Relaxed structures from a DFT study of these cases:
- MoOF4 adsorbed on a full inhibitor layer of acetylacetone (enol) (bound by Hacac → C5H7O2* + ½ H2; 3.3 per nm²) on bare Mo(110)
- the reaction [C5H7O2]* + MoOF4 → F* + [C5H7O2]MoOF3* at a full inhibitor layer of acetylacetone (enol) (bound by Hacac → C5H7O2* + ½ H2; 3.3 per nm²) on bare Mo(110)
- the reaction MoOF4 → MoF4* + O* at a full inhibitor layer of acetylacetone (enol) (bound by Hacac → C5H7O2* + ½ H2; 3.3 per nm²) on bare Mo(110)
- the reaction MoOF4 → MoOF3* + F* at a full inhibitor layer of acetylacetone (enol) (bound by Hacac → C5H7O2* + ½ H2; 3.3 per nm²) on bare Mo(110)
- MoOF4 adsorbed on a full inhibitor layer of acetylacetone (enol) (bound by Hacac → C5H7O2* + ½ H2; 3.3 per nm²), less one molecule per cell, on bare Mo(110)
- the reaction MoOF4 → MoOF3* + F* at a full inhibitor layer of acetylacetone (enol) (bound by Hacac → C5H7O2* + ½ H2; 3.3 per nm²), less one molecule per cell, on bare Mo(110)

They can include metastable forms and reference structures, such as a clean host or a free molecule. Learned potentials proposed many of the starting structures, and made any amorphous part.

A slab (C25F4H35Mo89O11), relaxed in r2SCAN+rVV10 with the first 44 atoms held:
164
Lattice="12.9631 0 0 -6.1003 11.8623 0 0 0 27.5" pbc="T T F"
Mo 6.482 0 6
Mo 9.15 0.539 6
Mo 11.819 1.078 6
Mo 1.525 1.618 6
Mo 4.194 2.157 6
Mo 6.863 2.696 6
Mo 9.532 3.235 6
Mo -0.762 3.774 6
Mo 1.906 4.314 6
Mo 4.575 4.853 6
Mo 7.244 5.392 6
Mo -3.05 5.931 6
Mo -0.381 6.47 6
Mo 2.288 7.01 6
Mo 4.957 7.549 6
Mo 7.625 8.088 6
Mo -2.669 8.627 6
Mo 0 9.166 6
Mo 2.669 9.706 6
Mo 5.338 10.245 6
Mo -4.957 10.784 6
Mo -2.288 11.323 6
Mo 0 0 8.223
Mo 2.669 0.539 8.223
Mo 5.338 1.078 8.223
Mo 8.007 1.618 8.223
Mo 10.676 2.157 8.223
Mo 0.381 2.696 8.223
Mo 3.05 3.235 8.223
Mo 5.719 3.774 8.223
Mo 8.388 4.314 8.223
Mo -1.906 4.853 8.223
Mo 0.763 5.392 8.223
Mo 3.431 5.931 8.223
Mo 6.1 6.47 8.223
Mo 8.769 7.01 8.223
Mo -1.525 7.549 8.223
Mo 1.144 8.088 8.223
Mo 3.813 8.627 8.223
Mo 6.482 9.166 8.223
Mo -3.813 9.706 8.223
Mo -1.144 10.245 8.223
Mo 1.525 10.784 8.223
Mo 4.194 11.323 8.223
Mo 9.15 0.521 10.409
Mo 11.809 1.064 10.422
Mo 6.867 2.676 10.417
Mo 9.523 3.272 10.442
Mo -0.749 3.769 10.435
Mo 1.896 4.331 10.378
Mo 7.259 5.39 10.441
Mo 7.648 8.071 10.393
Mo -2.69 8.652 10.408
Mo -2.292 11.319 10.449
Mo 1.545 1.601 10.464
Mo 4.206 2.143 10.505
Mo 4.586 4.853 10.507
Mo -3.031 5.952 10.477
Mo -0.375 6.493 10.488
Mo 2.287 7.025 10.51
Mo 4.963 7.545 10.457
Mo -0.012 9.174 10.495
Mo 2.667 9.696 10.522
Mo 5.355 10.231 10.46
Mo -4.957 10.796 10.507
Mo 0.388 11.855 10.467
Mo 12.887 0.1 12.612
Mo 5.253 1.106 12.618
Mo 8.048 1.629 12.635
Mo 10.687 2.128 12.553
Mo 0.394 2.789 12.568
Mo 2.901 3.246 12.641
Mo 8.375 4.298 12.613
Mo 3.514 5.839 12.611
Mo 8.818 6.942 12.606
Mo -1.597 7.678 12.639
Mo 6.48 9.053 12.59
Mo -3.822 9.768 12.644
Mo -1.16 10.281 12.639
Mo 1.499 10.855 12.608
Mo 5.91 3.765 12.722
Mo 0.767 5.449 12.654
Mo 6.162 6.518 12.655
Mo 3.812 8.671 12.676
Mo 4.175 11.309 12.673
Mo 2.589 0.557 12.778
Mo -1.682 4.844 12.755
Mo 1.125 8.07 12.77
O -1.371 3.176 14.132
O 9.674 5.447 14.061
O 8.762 0.061 14.153
O 5.196 2.459 14.237
O 4.843 6.421 14.235
O 0.395 9.888 14.194
O 5.657 11.204 14.205
O 1.237 0.331 14.336
O 0.81 6.549 14.344
O 2.648 8.425 14.443
C 7.605 9.786 14.414
C 3.776 4.337 14.484
C 5.121 5.042 14.503
C 9.313 2.404 14.556
C 3.892 2.875 14.601
C -0.456 5.92 14.612
C -2.919 6.711 14.606
C 6.098 9.935 14.566
C 8.372 1.294 14.728
C 10.756 2.171 14.68
C -1.492 6.986 14.707
C -4.456 10.929 14.722
H 8.912 3.34 14.969
H 7.911 8.938 15.015
H 3.038 4.771 15.171
H 8.101 7.087 15.489
H -1.264 7.744 15.462
C 0.364 9.837 15.52
H -1.124 11.33 15.583
H 6.558 0.676 15.691
H -0.585 1.249 15.73
H 0.421 4.239 15.669
C 2.368 8.405 15.714
H 3.658 1.166 15.821
C 5.894 4.905 15.798
C -0.287 5.053 15.842
H 6.833 5.457 15.755
C 9.159 7.066 15.766
C 7.49 1.183 15.921
C 11.331 1.509 15.885
C 3.417 2.224 15.861
C 5.539 9.498 15.886
H 4.458 9.639 15.903
H -1.693 9.724 15.946
H 2.34 2.327 15.992
H 6.122 3.859 15.993
H 10.776 0.605 16.13
H 5.767 8.45 16.078
C -0.857 10.411 16.116
H -1.24 4.627 16.154
H 4.028 7.142 16.164
H -3.515 8.016 16.207
C 1.314 9.156 16.245
C -4.002 10.918 16.161
H 7.25 2.177 16.294
H -3.146 11.545 16.368
H 9.299 6.308 16.544
H -3.782 9.917 16.521
H 5.298 5.288 16.637
C 3.1 7.472 16.614
H 8.005 0.635 16.72
H 11.258 2.202 16.733
H 3.927 2.656 16.731
H 0.077 5.68 16.662
H 5.966 10.104 16.694
H 2.458 6.598 16.78
H -4.836 11.306 16.76
H -0.768 10.581 17.187
H 1.167 9.109 17.317
H 3.271 7.921 17.594
F -1.943 6.281 18.182
F -2.576 8.746 18.302
F 0.46 6.949 18.735
Mo -1.207 7.737 19.135
F -0.24 9.365 19.098
O -1.6 7.471 20.722

A slab (C25F4H35Mo89O11, net moment 0.8 μB), relaxed in r2SCAN+rVV10 with the first 44 atoms held:
164
Lattice="12.9631 0 0 -6.1003 11.8623 0 0 0 27.5" pbc="T T F"
Mo 6.482 0 6
Mo 9.15 0.539 6
Mo 11.819 1.078 6
Mo 1.525 1.618 6
Mo 4.194 2.157 6
Mo 6.863 2.696 6
Mo 9.532 3.235 6
Mo -0.762 3.774 6
Mo 1.906 4.314 6
Mo 4.575 4.853 6
Mo 7.244 5.392 6
Mo -3.05 5.931 6
Mo -0.381 6.47 6
Mo 2.288 7.01 6
Mo 4.957 7.549 6
Mo 7.625 8.088 6
Mo -2.669 8.627 6
Mo 0 9.166 6
Mo 2.669 9.706 6
Mo 5.338 10.245 6
Mo -4.957 10.784 6
Mo -2.288 11.323 6
Mo 0 0 8.223
Mo 2.669 0.539 8.223
Mo 5.338 1.078 8.223
Mo 8.007 1.618 8.223
Mo 10.676 2.157 8.223
Mo 0.381 2.696 8.223
Mo 3.05 3.235 8.223
Mo 5.719 3.774 8.223
Mo 8.388 4.314 8.223
Mo -1.906 4.853 8.223
Mo 0.763 5.392 8.223
Mo 3.431 5.931 8.223
Mo 6.1 6.47 8.223
Mo 8.769 7.01 8.223
Mo -1.525 7.549 8.223
Mo 1.144 8.088 8.223
Mo 3.813 8.627 8.223
Mo 6.482 9.166 8.223
Mo -3.813 9.706 8.223
Mo -1.144 10.245 8.223
Mo 1.525 10.784 8.223
Mo 4.194 11.323 8.223
Mo 9.149 0.52 10.409
Mo 11.809 1.064 10.421
Mo 6.867 2.675 10.417
Mo 9.522 3.272 10.442
Mo -0.749 3.769 10.433
Mo 1.896 4.332 10.38
Mo 7.257 5.388 10.442
Mo 7.649 8.073 10.392
Mo -2.688 8.652 10.408
Mo -2.292 11.319 10.449
Mo 1.545 1.601 10.463
Mo 4.207 2.142 10.505
Mo 4.585 4.853 10.508
Mo -3.032 5.95 10.477
Mo -0.374 6.492 10.489
Mo 2.287 7.025 10.51
Mo 4.963 7.544 10.457
Mo -0.012 9.174 10.493
Mo 2.667 9.696 10.522
Mo 5.355 10.231 10.461
Mo -4.956 10.796 10.507
Mo 0.388 11.854 10.466
Mo 12.888 0.098 12.612
Mo 5.254 1.102 12.617
Mo 8.05 1.627 12.636
Mo 10.685 2.126 12.553
Mo 0.393 2.787 12.566
Mo 2.899 3.247 12.641
Mo 8.376 4.294 12.614
Mo 3.519 5.835 12.616
Mo 8.82 6.94 12.603
Mo -1.598 7.677 12.638
Mo 6.482 9.051 12.594
Mo -3.821 9.767 12.643
Mo -1.16 10.279 12.638
Mo 1.501 10.855 12.606
Mo 5.91 3.761 12.726
Mo 0.771 5.453 12.658
Mo 6.163 6.525 12.652
Mo 3.81 8.671 12.675
Mo 4.176 11.308 12.675
Mo 2.587 0.557 12.779
Mo -1.679 4.843 12.752
Mo 1.114 8.075 12.772
O -1.369 3.174 14.127
O 9.673 5.443 14.056
O 8.762 0.061 14.152
O 5.189 2.451 14.233
O 4.861 6.402 14.237
O 0.407 9.873 14.187
O 5.658 11.202 14.205
O 1.237 0.328 14.338
O 0.806 6.555 14.344
O 2.658 8.41 14.442
C 7.609 9.783 14.414
C 3.773 4.328 14.489
C 5.124 5.021 14.505
C 9.316 2.402 14.557
C 3.885 2.866 14.601
C -0.456 5.918 14.613
C -2.92 6.699 14.611
C 6.102 9.934 14.567
C 8.374 1.293 14.731
C 10.759 2.171 14.679
C -1.497 6.978 14.71
C -4.454 10.927 14.724
H 8.916 3.339 14.97
H 7.914 8.936 15.017
H 3.038 4.763 15.178
H 8.092 7.073 15.471
H -1.273 7.739 15.462
C 0.38 9.833 15.516
H -1.113 11.321 15.558
H 6.557 0.687 15.697
H -0.58 1.25 15.728
H 0.426 4.231 15.654
C 2.378 8.397 15.713
H 3.661 1.157 15.823
C 5.897 4.877 15.801
C -0.28 5.044 15.838
H 6.846 5.411 15.753
C 9.146 7.06 15.759
C 7.495 1.183 15.926
C 11.336 1.511 15.884
C 3.414 2.213 15.861
C 5.544 9.496 15.887
H 4.462 9.637 15.903
H 2.336 2.31 15.993
H 6.104 3.829 16.004
H -1.669 9.721 15.974
H 10.781 0.607 16.131
H 5.771 8.448 16.079
C -0.836 10.418 16.112
H -1.232 4.619 16.153
H 4.025 7.116 16.16
H -3.534 8.014 16.197
C 1.328 9.155 16.243
C -3.99 10.911 16.159
H 7.269 2.177 16.308
H -3.135 11.539 16.363
H 9.288 6.312 16.546
H -3.763 9.911 16.515
H 5.31 5.278 16.636
C 3.107 7.466 16.617
H 8.008 0.624 16.718
H 11.264 2.204 16.732
H 3.922 2.649 16.73
H 0.085 5.667 16.661
H 5.971 10.1 16.696
H 2.45 6.609 16.806
H -4.821 11.295 16.765
H -0.735 10.609 17.179
H 1.178 9.11 17.315
H 3.295 7.926 17.588
F -1.945 6.285 18.097
F -2.567 8.758 18.233
F 0.479 6.962 18.593
F -0.214 9.379 19.019
Mo -1.19 7.737 19.075
O -1.544 7.455 20.67

A slab (C25F4H35Mo89O11), relaxed in r2SCAN+rVV10 with the first 44 atoms held:
164
Lattice="12.9631 0 0 -6.1003 11.8623 0 0 0 27.5" pbc="T T F"
Mo 6.482 0 6
Mo 9.15 0.539 6
Mo 11.819 1.078 6
Mo 1.525 1.618 6
Mo 4.194 2.157 6
Mo 6.863 2.696 6
Mo 9.532 3.235 6
Mo -0.762 3.774 6
Mo 1.906 4.314 6
Mo 4.575 4.853 6
Mo 7.244 5.392 6
Mo -3.05 5.931 6
Mo -0.381 6.47 6
Mo 2.288 7.01 6
Mo 4.957 7.549 6
Mo 7.625 8.088 6
Mo -2.669 8.627 6
Mo 0 9.166 6
Mo 2.669 9.706 6
Mo 5.338 10.245 6
Mo -4.957 10.784 6
Mo -2.288 11.323 6
Mo 0 0 8.223
Mo 2.669 0.539 8.223
Mo 5.338 1.078 8.223
Mo 8.007 1.618 8.223
Mo 10.676 2.157 8.223
Mo 0.381 2.696 8.223
Mo 3.05 3.235 8.223
Mo 5.719 3.774 8.223
Mo 8.388 4.314 8.223
Mo -1.906 4.853 8.223
Mo 0.763 5.392 8.223
Mo 3.431 5.931 8.223
Mo 6.1 6.47 8.223
Mo 8.769 7.01 8.223
Mo -1.525 7.549 8.223
Mo 1.144 8.088 8.223
Mo 3.813 8.627 8.223
Mo 6.482 9.166 8.223
Mo -3.813 9.706 8.223
Mo -1.144 10.245 8.223
Mo 1.525 10.784 8.223
Mo 4.194 11.323 8.223
Mo 9.15 0.529 10.448
Mo 11.828 1.079 10.443
Mo 6.845 2.672 10.437
Mo 9.519 3.266 10.434
Mo 1.898 4.278 10.42
Mo 4.574 4.861 10.449
Mo -0.384 6.466 10.45
Mo 4.96 7.563 10.444
Mo -2.673 8.62 10.403
Mo 0.005 9.185 10.437
Mo 5.356 10.243 10.443
Mo -2.276 11.318 10.446
Mo 6.5 0.013 10.495
Mo 1.529 1.603 10.498
Mo 4.217 2.157 10.529
Mo -0.756 3.773 10.459
Mo 7.269 5.41 10.469
Mo -3.037 5.942 10.451
Mo 2.267 7.022 10.455
Mo 7.649 8.069 10.46
Mo 2.685 9.72 10.5
Mo -4.959 10.784 10.462
Mo 3.401 5.899 12.503
Mo 12.876 0.005 12.646
Mo 8.04 1.625 12.649
Mo 10.711 2.14 12.566
Mo 8.34 4.289 12.558
Mo 0.839 5.468 12.64
Mo -1.523 7.666 12.572
Mo 1.136 8.093 12.591
Mo 3.805 8.684 12.629
Mo 6.401 9.053 12.614
Mo -3.832 9.688 12.639
Mo -1.161 10.234 12.562
Mo 2.762 0.446 12.67
Mo 0.268 2.9 12.732
Mo 3.043 3.246 12.685
Mo 5.814 3.793 12.716
Mo 6.134 6.459 12.663
Mo 1.457 10.822 12.666
Mo 4.231 11.283 12.703
Mo 5.275 1.19 12.764
Mo -1.925 4.893 12.83
Mo 8.881 7.022 12.8
O 1.816 1.965 13.808
O 0.034 6.879 14.019
O -4.654 11.225 13.978
O 9.402 5.266 14.137
O 4.609 6.503 14.131
O 2.727 11.839 14.12
O -1.461 3.268 14.164
F 0.898 4.212 14.294
O 2.37 8.404 14.342
O 5.802 2.529 14.443
O 0.175 10.35 14.445
O 5.617 11.371 14.354
F 3.968 0.622 14.529
C 5.246 5.292 14.497
C -1.184 6.162 14.53
C 9.312 2.324 14.599
C -2.324 7.166 14.572
C -4.681 9.956 14.633
C 8.437 1.178 14.746
C 10.761 2.198 14.711
C 4.197 4.215 14.684
C 9.352 6.522 14.862
C 6.936 9.441 14.874
C 5.722 10.124 14.865
H 8.854 3.224 15.02
H -2.14 8.047 15.194
C 4.808 2.98 15.294
H 3.409 4.684 15.291
Mo 2.892 2.371 15.375
H 6.75 6.427 15.419
H 6.934 8.526 15.454
H -2.766 10.191 15.512
C 2.021 8.224 15.584
H 3.694 10.142 15.607
C 6.154 5.55 15.66
C 0.207 9.97 15.686
H 6.65 0.589 15.77
H -0.504 1.392 15.776
H 6.837 4.718 15.809
C -3.768 9.914 15.817
C 11.41 1.649 15.938
H 0.02 5 15.936
C -0.865 5.627 15.913
C 4.682 9.784 15.887
C 7.636 0.985 15.982
H 2.079 6.177 16.064
H 3.664 6.936 16.064
H 4.655 8.712 16.065
H -3.75 8.913 16.238
C 1.058 9.001 16.21
H -1.342 11.381 16.219
H 10.882 0.768 16.295
H -1.706 5.025 16.263
C 8.963 6.403 16.323
C 2.625 7.09 16.339
F 2.22 0.941 16.438
H 7.527 1.938 16.494
F 1.995 3.583 16.557
H 8.677 5.378 16.555
H 5.599 5.741 16.59
H -0.731 6.467 16.607
H 8.138 7.05 16.621
H -4.103 10.621 16.581
H 8.167 0.295 16.652
H 11.367 2.421 16.717
C -0.732 10.607 16.674
C 5.059 2.826 16.79
H 4.973 10.273 16.826
H 5.317 1.795 17.026
H -3.147 6.654 16.955
H -1.383 9.861 17.135
H 5.852 3.475 17.172
H 0.903 8.784 17.26
H 4.163 3.096 17.369
H 2.525 7.223 17.415
H -0.139 11.044 17.482

A slab (C25F4H35Mo89O11), relaxed in r2SCAN+rVV10 with the first 44 atoms held:
164
Lattice="12.9631 0 0 -6.1003 11.8623 0 0 0 27.5" pbc="T T F"
Mo 6.482 0 6
Mo 9.15 0.539 6
Mo 11.819 1.078 6
Mo 1.525 1.618 6
Mo 4.194 2.157 6
Mo 6.863 2.696 6
Mo 9.532 3.235 6
Mo -0.762 3.774 6
Mo 1.906 4.314 6
Mo 4.575 4.853 6
Mo 7.244 5.392 6
Mo -3.05 5.931 6
Mo -0.381 6.47 6
Mo 2.288 7.01 6
Mo 4.957 7.549 6
Mo 7.625 8.088 6
Mo -2.669 8.627 6
Mo 0 9.166 6
Mo 2.669 9.706 6
Mo 5.338 10.245 6
Mo -4.957 10.784 6
Mo -2.288 11.323 6
Mo 0 0 8.223
Mo 2.669 0.539 8.223
Mo 5.338 1.078 8.223
Mo 8.007 1.618 8.223
Mo 10.676 2.157 8.223
Mo 0.381 2.696 8.223
Mo 3.05 3.235 8.223
Mo 5.719 3.774 8.223
Mo 8.388 4.314 8.223
Mo -1.906 4.853 8.223
Mo 0.763 5.392 8.223
Mo 3.431 5.931 8.223
Mo 6.1 6.47 8.223
Mo 8.769 7.01 8.223
Mo -1.525 7.549 8.223
Mo 1.144 8.088 8.223
Mo 3.813 8.627 8.223
Mo 6.482 9.166 8.223
Mo -3.813 9.706 8.223
Mo -1.144 10.245 8.223
Mo 1.525 10.784 8.223
Mo 4.194 11.323 8.223
Mo 11.823 1.081 10.446
Mo 6.839 2.663 10.45
Mo 9.519 3.266 10.437
Mo 1.894 4.281 10.419
Mo 4.581 4.876 10.418
Mo 4.963 7.569 10.445
Mo -2.67 8.625 10.412
Mo 0.007 9.186 10.443
Mo 5.361 10.244 10.44
Mo -2.264 11.32 10.445
Mo 6.497 0.019 10.513
Mo 9.145 0.533 10.46
Mo 1.514 1.601 10.47
Mo 4.201 2.16 10.499
Mo -0.756 3.775 10.467
Mo 7.273 5.408 10.468
Mo -3.035 5.947 10.453
Mo -0.384 6.471 10.456
Mo 2.269 7.022 10.459
Mo 7.653 8.071 10.462
Mo 2.68 9.721 10.501
Mo -4.961 10.774 10.458
Mo 8.353 4.293 12.538
Mo 3.415 5.885 12.49
Mo 12.858 0.008 12.65
Mo 2.707 0.497 12.648
Mo 10.719 2.143 12.579
Mo 3.075 3.266 12.583
Mo 0.845 5.461 12.64
Mo -1.519 7.676 12.579
Mo 1.143 8.093 12.62
Mo 3.82 8.686 12.622
Mo 6.431 9.053 12.63
Mo -3.82 9.721 12.646
Mo -1.182 10.242 12.596
Mo 8.069 1.625 12.68
Mo 0.312 2.891 12.748
Mo 5.783 3.788 12.704
Mo 6.149 6.461 12.657
Mo 1.474 10.797 12.66
Mo 4.231 11.259 12.704
Mo 5.298 1.15 12.846
Mo -1.911 4.886 12.829
Mo 8.897 7.022 12.811
O 1.899 1.99 13.795
O 0.035 6.875 14.016
O -4.682 11.252 14.024
O 9.404 5.251 14.132
O 4.631 6.462 14.107
O 2.742 11.822 14.112
O -1.443 3.274 14.16
F 0.961 4.237 14.295
O 2.536 8.179 14.332
O 5.958 2.545 14.393
O 5.591 11.383 14.365
C 5.29 5.276 14.484
C -1.173 6.147 14.533
O 0.371 10.025 14.466
C 9.34 2.293 14.643
C 4.295 4.15 14.568
C -2.317 7.145 14.573
C -4.73 9.943 14.619
F 4.869 0.234 14.724
C 10.798 2.188 14.718
C 8.481 1.136 14.788
C 9.36 6.501 14.869
C 6.883 9.444 14.884
C 5.684 10.148 14.892
H 3.367 4.494 15.032
Mo 3.298 1.551 15.071
H 8.879 3.182 15.082
C 4.853 2.919 15.214
H -2.134 8.029 15.192
H 6.752 6.467 15.391
H 6.879 8.534 15.472
C 6.22 5.546 15.623
C 2.244 7.981 15.587
H -2.816 10.126 15.56
H 3.648 10.151 15.614
H 6.958 4.755 15.711
C 0.407 9.668 15.712
H 6.73 0.426 15.82
H -0.429 1.448 15.76
C -3.828 9.831 15.811
C 11.48 1.669 15.94
H 0.038 4.98 15.919
C -0.843 5.613 15.912
C 4.64 9.82 15.911
C 7.687 0.896 16.023
H 2.385 5.912 15.952
F 2.213 2.755 16.13
H 4.63 8.754 16.121
H 3.915 6.75 16.16
C 1.304 8.743 16.244
H -3.823 8.805 16.165
H 10.981 0.78 16.317
H -1.684 5.018 16.273
C 8.99 6.367 16.336
C 2.847 6.835 16.325
H -1.204 10.98 16.371
H 7.519 1.837 16.537
F 3.268 0.448 16.615
H 8.773 5.327 16.576
H 5.704 5.665 16.585
H -0.692 6.453 16.603
H 8.128 6.959 16.642
H -4.185 10.476 16.619
H 8.271 0.246 16.69
H 11.428 2.449 16.711
C 5.149 2.906 16.712
C -0.602 10.154 16.71
H 4.912 10.339 16.838
H 6.08 3.419 16.956
H -3.131 6.675 16.957
H -1.26 9.33 17.005
H 5.23 1.886 17.093
H 4.326 3.392 17.237
H 1.157 8.513 17.291
H 2.632 6.907 17.389
H -0.069 10.454 17.616

A slab (C25H35Mo88O10), relaxed in r2SCAN+rVV10 with the first 44 atoms held:
158
Lattice="12.9631 0 0 -6.1003 11.8623 0 0 0 25" pbc="T T F"
Mo 6.482 0 6
Mo 9.15 0.539 6
Mo 11.819 1.078 6
Mo 1.525 1.618 6
Mo 4.194 2.157 6
Mo 6.863 2.696 6
Mo 9.532 3.235 6
Mo -0.762 3.774 6
Mo 1.906 4.314 6
Mo 4.575 4.853 6
Mo 7.244 5.392 6
Mo -3.05 5.931 6
Mo -0.381 6.47 6
Mo 2.288 7.01 6
Mo 4.957 7.549 6
Mo 7.625 8.088 6
Mo -2.669 8.627 6
Mo 0 9.166 6
Mo 2.669 9.706 6
Mo 5.338 10.245 6
Mo -4.957 10.784 6
Mo -2.288 11.323 6
Mo 0 0 8.223
Mo 2.669 0.539 8.223
Mo 5.338 1.078 8.223
Mo 8.007 1.618 8.223
Mo 10.676 2.157 8.223
Mo 0.381 2.696 8.223
Mo 3.05 3.235 8.223
Mo 5.719 3.774 8.223
Mo 8.388 4.314 8.223
Mo -1.906 4.853 8.223
Mo 0.763 5.392 8.223
Mo 3.431 5.931 8.223
Mo 6.1 6.47 8.223
Mo 8.769 7.01 8.223
Mo -1.525 7.549 8.223
Mo 1.144 8.088 8.223
Mo 3.813 8.627 8.223
Mo 6.482 9.166 8.223
Mo -3.813 9.706 8.223
Mo -1.144 10.245 8.223
Mo 1.525 10.784 8.223
Mo 4.194 11.323 8.223
Mo 9.148 0.514 10.421
Mo 11.81 1.066 10.414
Mo 1.539 1.601 10.443
Mo 6.877 2.675 10.409
Mo 9.526 3.273 10.448
Mo -0.751 3.763 10.43
Mo 1.899 4.33 10.378
Mo 4.953 7.544 10.446
Mo 7.655 8.079 10.407
Mo -2.709 8.665 10.42
Mo 4.237 2.166 10.466
Mo 4.588 4.859 10.507
Mo 7.255 5.385 10.451
Mo -3.032 5.948 10.479
Mo -0.385 6.485 10.484
Mo 2.279 7.029 10.521
Mo -0.021 9.173 10.494
Mo 2.669 9.695 10.524
Mo 5.344 10.234 10.46
Mo -4.977 10.785 10.495
Mo -2.317 11.309 10.466
Mo 0.39 11.847 10.476
Mo 12.913 0.084 12.643
Mo 2.686 0.617 12.6
Mo 5.262 1.113 12.598
Mo 8.059 1.631 12.634
Mo 10.705 2.115 12.56
Mo 0.404 2.764 12.575
Mo 2.917 3.246 12.633
Mo 8.376 4.296 12.621
Mo 3.526 5.833 12.624
Mo 6.152 6.508 12.645
Mo 8.818 6.97 12.62
Mo -1.601 7.69 12.643
Mo 6.438 9.01 12.578
Mo 1.493 10.827 12.637
Mo 5.903 3.737 12.742
Mo 0.775 5.418 12.652
Mo 1.139 8.044 12.728
Mo 3.817 8.662 12.688
Mo -1.176 10.259 12.666
Mo 4.21 11.318 12.675
Mo -1.68 4.83 12.754
Mo -3.863 9.743 12.82
O -4.627 11.601 14.048
O 8.781 0.043 14.141
O -1.374 3.171 14.148
O 9.685 5.431 14.064
O 5.68 11.24 14.24
O 5.245 2.374 14.276
O 4.89 6.316 14.262
O 0.808 6.519 14.332
O 0.28 10.139 14.317
O 2.531 8.482 14.413
C 3.802 4.228 14.531
C 5.144 4.931 14.54
C 9.305 2.387 14.566
C 3.925 2.766 14.582
C -0.473 5.915 14.598
C -2.923 6.719 14.58
C 7.344 9.494 14.565
C 5.919 9.918 14.596
C 8.372 1.266 14.722
C 10.751 2.162 14.686
C -1.486 7 14.689
C -4.477 10.403 14.819
H 8.893 3.316 14.984
H 7.447 8.587 15.147
H 3.052 4.645 15.213
H 3.42 0.937 15.537
H -1.265 7.73 15.473
H 6.564 0.596 15.649
H 8.156 6.893 15.638
C 0.213 9.835 15.586
C 3.347 2.005 15.736
H 0.397 4.274 15.74
C 2.233 8.378 15.679
H -1.886 9.85 15.667
H -0.587 1.266 15.754
C 5.906 4.807 15.844
H 6.882 5.289 15.779
C 9.223 7.038 15.804
C 5.179 9.549 15.85
H 4.125 9.825 15.79
C 7.482 1.119 15.907
C 11.325 1.518 15.902
H 2.295 2.251 15.883
C -0.334 5.078 15.857
H 3.832 6.999 15.995
H 5.269 8.484 16.045
H 6.058 3.758 16.091
H -1.291 4.633 16.13
H -3.559 8.063 16.117
H 10.78 0.61 16.154
C 1.165 9.071 16.242
H -1.15 11.334 16.233
H 7.215 2.102 16.291
C -1.047 10.244 16.253
C -4.238 10.717 16.272
C 2.974 7.395 16.527
H -3.331 11.281 16.459
H 9.536 6.368 16.617
H -5.083 11.312 16.64
H 8 0.565 16.7
H 3.902 2.228 16.659
H 11.247 2.219 16.745
H 5.336 5.275 16.658
H -0.015 5.74 16.673
H 2.298 6.562 16.75
H 5.619 10.096 16.694
H -4.203 9.801 16.863
H 0.981 8.884 17.293
H -1.112 9.892 17.281
H 3.283 7.837 17.477
